Relaxed crystal structures

TiNb2C3 (C2/c), relaxed in r2SCAN:
{"group": "C2/c", "cell": {"a": 5.43, "b": 9.406, "c": 5.43, "beta": 109.46}, "sites": [["Ti", "4e", 0, 0.0815, 0.25], ["Nb", "4e", 0, 0.417, 0.25], ["Nb", "4e", 0, 0.7515, 0.25], ["C", "8f", 0.244, 0.0814, 0.0009], ["C", "4d", 0.25, 0.25, 0.5]]}
